Relaxed structures from a DFT study of BuNH2 adsorbed on dried amorphous SiO2, with strained, exposed Si and 1.4 free OH per nm²

They can include metastable forms and reference structures, such as a clean host or a free molecule. Learned potentials proposed many of the starting structures, and made any amorphous part.

A slab (C4H19NO58Si29), relaxed in r2SCAN+rVV10 with the first 34 atoms held:
111
Lattice="12.0481 0 0 -0.1842 12.0409 0 0 0 31" pbc="T T F"
H 6.495 8.504 5
H 1.397 2.37 5.221
H 5.891 4.253 5.189
H 11.44 11.547 5.236
O 0.269 11.591 5.618
O 0.771 2.226 5.933
O 8.161 3.645 6.092
H 10.633 4.226 6.212
Si 6.606 3.958 6.436
Si 6.571 8.685 6.449
Si 0.771 0.764 6.654
O 7.192 10.182 6.744
H 2.94 4.14 6.884
Si 9.444 3.98 7.027
O 5.941 2.668 7.147
O 7.549 7.546 7.092
O 5.076 8.57 7.086
O 2.237 0.405 7.21
O 6.488 5.182 7.481
O 9.145 0.083 7.704
O 11.695 0.874 7.784
O 9.067 5.368 7.81
O 3.884 10.753 7.875
O 9.703 2.679 7.951
Si 7.654 6.183 7.968
Si 7.948 10.878 8
Si 3.326 0.06 8.346
Si 10.2 1.178 8.301
Si 4.285 9.267 8.312
O 8.806 9.659 8.647
O 2.967 8.441 8.835
O 6.863 11.426 9.101
O 5.329 9.28 9.562
O 2.308 11.819 9.685
Si 2.997 4.277 8.367
O 3.063 5.872 8.541
Si 5.36 2.493 8.63
O 4.485 1.14 8.657
O 4.363 3.693 9.017
O 1.773 3.608 9.223
O 6.682 2.594 9.548
O 7.372 6.423 9.542
Si 2.87 7.04 9.612
O 10.402 1.046 9.882
Si 9.169 9.516 10.243
O 1.424 6.798 10.311
O 10.65 10.063 10.549
O 9.192 3.193 10.717
O 4.114 7.118 10.663
Si 7.115 11.61 10.69
Si 7.708 2.535 10.774
Si 1.369 3.28 10.773
O 9.028 7.994 10.769
O 11.819 3.082 10.871
O 8.068 0.962 10.989
Si 10.474 2.199 11.019
Si 7.737 7.036 10.988
Si 5.051 8.426 10.954
O 8.075 10.38 11.08
Si 2.041 0.268 11.165
O 2.109 1.907 11.264
O 6.471 7.914 11.524
O 0.332 11.863 11.46
O 1.762 4.592 11.694
O 5.844 11.779 11.686
Si 1.202 6.133 11.776
Si 11.354 10.672 11.886
O 4.29 9.356 12.025
O 6.959 3.13 12.052
O 8.052 5.918 12.108
O 11.727 6.097 12.349
O 2.836 11.617 12.264
O 10.413 1.454 12.432
O 0.278 9.48 12.443
O 1.948 7.228 12.751
O 10.195 11.13 12.928
Si 3.612 10.416 13.039
Si 6.292 0.026 13.308
Si 9.415 0.476 13.384
Si 1.199 8.55 13.388
O 7.709 11.678 13.524
Si 7.343 2.751 13.585
Si 8.181 5.731 13.725
H 0.428 1.017 13.87
O 6.155 1.583 13.866
H 2.956 1.808 13.864
O 8.678 1.948 13.92
Si 11.347 6.356 13.929
O 2.453 9.537 13.877
O 4.856 11.128 13.898
O 9.747 6.121 14.088
O 7.627 4.256 14.211
H 7.197 7.672 14.221
O 0.044 7.801 14.344
O 7.217 6.762 14.525
O -0.041 5.226 14.905
C 0.475 1.004 14.963
C 2.905 1.761 14.953
N 10.113 0.316 15.133
H 1.164 3.019 15.13
H 10.801 2.294 15.194
H 3.257 0.772 15.258
H 3.611 2.494 15.345
H 0.823 5.444 15.258
H 10.296 11.414 15.251
H 0.602 12.036 15.264
C 11.156 1.322 15.536
C 1.495 2.028 15.454
H 9.309 0.42 15.748
H 11.2 1.335 16.628
H 1.488 2.041 16.551

A slab (C4H19NO58Si29), relaxed in r2SCAN+rVV10 with the first 34 atoms held:
111
Lattice="12.0481 0 0 -0.1842 12.0409 0 0 0 31" pbc="T T F"
H 6.495 8.504 5
H 1.397 2.37 5.221
H 5.891 4.253 5.189
H 11.44 11.547 5.236
O 0.269 11.591 5.618
O 0.771 2.226 5.933
O 8.161 3.645 6.092
H 10.633 4.226 6.212
Si 6.606 3.958 6.436
Si 6.571 8.685 6.449
Si 0.771 0.764 6.654
O 7.192 10.182 6.744
H 2.94 4.14 6.884
Si 9.444 3.98 7.027
O 5.941 2.668 7.147
O 7.549 7.546 7.092
O 5.076 8.57 7.086
O 2.237 0.405 7.21
O 6.488 5.182 7.481
O 9.145 0.083 7.704
O 11.695 0.874 7.784
O 9.067 5.368 7.81
O 3.884 10.753 7.875
O 9.703 2.679 7.951
Si 7.654 6.183 7.968
Si 7.948 10.878 8
Si 3.326 0.06 8.346
Si 10.2 1.178 8.301
Si 4.285 9.267 8.312
O 8.806 9.659 8.647
O 2.967 8.441 8.835
O 6.863 11.426 9.101
O 5.329 9.28 9.562
O 2.308 11.819 9.685
Si 2.997 4.276 8.366
O 3.061 5.871 8.539
Si 5.36 2.493 8.63
O 4.485 1.14 8.658
O 4.363 3.693 9.018
O 1.773 3.605 9.221
O 6.685 2.595 9.543
O 7.377 6.42 9.544
Si 2.867 7.039 9.608
O 10.405 1.049 9.882
Si 9.165 9.514 10.245
O 1.419 6.798 10.305
O 10.647 10.06 10.552
O 9.191 3.194 10.717
O 4.107 7.117 10.663
Si 7.113 11.61 10.691
Si 7.708 2.534 10.77
Si 1.37 3.28 10.771
O 9.025 7.993 10.771
O 11.819 3.086 10.872
O 8.068 0.962 10.985
Si 10.474 2.202 11.02
Si 7.737 7.031 10.995
Si 5.049 8.423 10.951
O 8.069 10.377 11.079
Si 2.038 0.267 11.165
O 2.108 1.906 11.265
O 6.458 7.892 11.525
O 0.33 11.861 11.459
O 1.769 4.593 11.689
O 5.838 11.783 11.681
Si 1.204 6.133 11.77
Si 11.35 10.673 11.887
O 6.952 3.126 12.045
O 4.29 9.352 12.026
O 8.052 5.907 12.112
O 11.732 6.095 12.347
O 2.832 11.614 12.263
O 10.411 1.461 12.435
O 0.274 9.482 12.45
O 1.952 7.229 12.744
O 10.193 11.139 12.926
Si 3.612 10.416 13.036
Si 6.287 0.029 13.304
Si 9.409 0.482 13.381
Si 1.2 8.549 13.386
O 7.704 11.69 13.512
Si 7.336 2.753 13.58
Si 8.215 5.733 13.728
H 0.391 1.045 13.898
O 6.148 1.587 13.864
H 2.895 1.842 13.899
O 8.674 1.958 13.921
Si 11.37 6.34 13.933
O 2.457 9.533 13.877
O 4.852 11.132 13.895
O 9.779 6.067 14.105
O 7.599 4.267 14.2
H 6.472 6.985 14.333
O 0.055 7.791 14.346
O 7.404 6.883 14.536
O 0.012 5.213 14.892
C 0.439 0.976 14.989
C 2.869 1.731 14.984
N 10.078 0.294 15.138
H 3.232 0.728 15.222
H 0.878 5.443 15.234
H 10.244 11.384 15.243
H 0.557 11.991 15.236
H 10.772 2.264 15.275
H 1.134 2.976 15.283
H 3.582 2.441 15.405
C 1.469 1.964 15.53
C 11.124 1.278 15.578
H 9.263 0.395 15.739
H 1.482 1.9 16.625
H 11.169 1.246 16.67

A slab (C4H19NO58Si29), relaxed in r2SCAN+rVV10 with the first 34 atoms held:
111
Lattice="12.0481 0 0 -0.1842 12.0409 0 0 0 31" pbc="T T F"
H 6.495 8.504 5
H 1.397 2.37 5.221
H 5.891 4.253 5.189
H 11.44 11.547 5.236
O 0.269 11.591 5.618
O 0.771 2.226 5.933
O 8.161 3.645 6.092
H 10.633 4.226 6.212
Si 6.606 3.958 6.436
Si 6.571 8.685 6.449
Si 0.771 0.764 6.654
O 7.192 10.182 6.744
H 2.94 4.14 6.884
Si 9.444 3.98 7.027
O 5.941 2.668 7.147
O 7.549 7.546 7.092
O 5.076 8.57 7.086
O 2.237 0.405 7.21
O 6.488 5.182 7.481
O 9.145 0.083 7.704
O 11.695 0.874 7.784
O 9.067 5.368 7.81
O 3.884 10.753 7.875
O 9.703 2.679 7.951
Si 7.654 6.183 7.968
Si 7.948 10.878 8
Si 3.326 0.06 8.346
Si 10.2 1.178 8.301
Si 4.285 9.267 8.312
O 8.806 9.659 8.647
O 2.967 8.441 8.835
O 6.863 11.426 9.101
O 5.329 9.28 9.562
O 2.308 11.819 9.685
Si 2.998 4.279 8.363
O 3.078 5.873 8.532
Si 5.358 2.493 8.63
O 4.486 1.139 8.656
O 4.358 3.689 9.018
O 1.767 3.615 9.214
O 7.379 6.418 9.545
O 6.676 2.599 9.553
Si 2.871 7.037 9.604
O 10.41 1.046 9.882
Si 9.165 9.514 10.245
O 1.42 6.786 10.285
O 10.649 10.059 10.55
O 9.192 3.197 10.7
O 4.106 7.119 10.664
Si 7.115 11.611 10.69
Si 7.712 2.534 10.769
Si 1.369 3.286 10.764
O 9.025 7.993 10.772
O 11.819 3.088 10.877
O 8.074 0.962 10.978
Si 10.472 2.205 11.011
Si 7.737 7.032 10.997
Si 5.048 8.425 10.952
O 8.069 10.377 11.079
Si 2.038 0.273 11.165
O 2.107 1.912 11.254
O 6.458 7.895 11.523
O 0.33 11.869 11.468
O 1.765 4.596 11.685
O 5.843 11.792 11.684
Si 1.203 6.139 11.759
Si 11.346 10.678 11.885
O 4.294 9.361 12.025
O 6.98 3.12 12.059
O 8.052 5.911 12.117
O 11.725 6.106 12.319
O 2.833 11.624 12.266
O 10.393 1.476 12.432
O 0.262 9.499 12.476
O 1.948 7.25 12.713
O 10.176 11.149 12.908
Si 3.612 10.42 13.037
Si 6.288 0.036 13.307
Si 9.414 0.483 13.388
Si 1.198 8.547 13.389
O 7.706 11.699 13.515
Si 7.355 2.753 13.596
Si 8.222 5.737 13.732
O 6.159 1.593 13.874
H 2.346 2.802 13.889
Si 11.387 6.335 13.915
O 2.455 9.538 13.874
O 4.847 11.146 13.896
O 8.692 1.957 13.966
H 0.035 1.722 14.07
O 9.789 6.066 14.1
O 7.614 4.269 14.209
O 0.055 7.778 14.34
H 6.465 6.921 14.431
H 2.089 0.419 14.641
O 7.416 6.883 14.55
H 11.86 4.341 14.775
O 0.128 5.246 14.835
H 11.744 11.356 14.773
C 2.534 2.505 14.923
H 3.607 2.342 15.025
C 0.25 1.417 15.098
N 10.091 0.23 15.155
C 1.756 1.246 15.277
C 11.565 0.126 15.403
H 9.466 11.4 15.453
H 2.249 3.342 15.565
H 9.693 0.976 15.723
H 11.934 2.211 15.764
H 1.973 0.946 16.309
H 11.527 11.876 16.446

A slab (C4H19NO58Si29), relaxed in r2SCAN+rVV10 with the first 34 atoms held:
111
Lattice="12.0481 0 0 -0.1842 12.0409 0 0 0 31" pbc="T T F"
H 6.495 8.504 5
H 1.397 2.37 5.221
H 5.891 4.253 5.189
H 11.44 11.547 5.236
O 0.269 11.591 5.618
O 0.771 2.226 5.933
O 8.161 3.645 6.092
H 10.633 4.226 6.212
Si 6.606 3.958 6.436
Si 6.571 8.685 6.449
Si 0.771 0.764 6.654
O 7.192 10.182 6.744
H 2.94 4.14 6.884
Si 9.444 3.98 7.027
O 5.941 2.668 7.147
O 7.549 7.546 7.092
O 5.076 8.57 7.086
O 2.237 0.405 7.21
O 6.488 5.182 7.481
O 9.145 0.083 7.704
O 11.695 0.874 7.784
O 9.067 5.368 7.81
O 3.884 10.753 7.875
O 9.703 2.679 7.951
Si 7.654 6.183 7.968
Si 7.948 10.878 8
Si 3.326 0.06 8.346
Si 10.2 1.178 8.301
Si 4.285 9.267 8.312
O 8.806 9.659 8.647
O 2.967 8.441 8.835
O 6.863 11.426 9.101
O 5.329 9.28 9.562
O 2.308 11.819 9.685
Si 2.997 4.279 8.366
O 3.066 5.873 8.539
Si 5.359 2.494 8.63
O 4.485 1.14 8.657
O 4.363 3.693 9.018
O 1.773 3.61 9.221
O 6.681 2.597 9.549
O 7.376 6.421 9.543
Si 2.865 7.039 9.61
O 10.408 1.049 9.883
Si 9.166 9.514 10.244
O 1.419 6.792 10.305
O 10.65 10.06 10.549
O 9.194 3.196 10.709
O 4.106 7.119 10.665
Si 7.116 11.61 10.69
Si 7.713 2.534 10.769
Si 1.373 3.285 10.773
O 9.024 7.993 10.772
O 11.822 3.088 10.878
O 8.074 0.962 10.981
Si 10.477 2.204 11.017
Si 7.733 7.035 10.994
Si 5.046 8.426 10.952
O 8.073 10.379 11.079
Si 2.04 0.272 11.163
O 2.112 1.911 11.263
O 6.457 7.899 11.523
O 0.328 11.872 11.454
O 1.77 4.595 11.693
O 5.843 11.789 11.681
Si 1.208 6.137 11.778
Si 11.354 10.677 11.88
O 4.289 9.359 12.024
O 6.971 3.122 12.053
O 8.043 5.909 12.11
O 2.832 11.62 12.262
O 10.405 1.474 12.439
O 11.735 6.096 12.355
O 0.284 9.497 12.448
O 1.953 7.246 12.736
O 10.195 11.146 12.916
Si 3.612 10.421 13.037
Si 6.29 0.031 13.304
Si 9.411 0.481 13.382
Si 1.203 8.556 13.387
O 7.709 11.694 13.51
Si 7.349 2.752 13.589
Si 8.202 5.743 13.726
H 0.389 1.022 13.881
O 6.158 1.588 13.869
H 2.933 1.776 13.886
O 8.686 1.956 13.949
Si 11.366 6.366 13.936
O 2.458 9.543 13.88
O 4.854 11.138 13.894
O 9.764 6.094 14.1
O 7.612 4.268 14.205
O 0.044 7.809 14.336
H 6.433 6.928 14.392
O 7.379 6.881 14.537
O 0.058 5.296 14.919
C 0.454 0.965 14.97
C 2.888 1.707 14.974
N 10.093 0.267 15.138
H 11.619 4.482 15.061
H 1.178 2.979 15.195
H 10.261 11.355 15.222
H 0.59 11.986 15.224
H 3.239 0.713 15.259
H 10.771 2.227 15.294
H 3.596 2.433 15.376
C 1.482 1.969 15.488
C 11.143 1.242 15.582
H 9.284 0.356 15.748
H 1.48 1.953 16.585
H 11.203 1.2 16.672
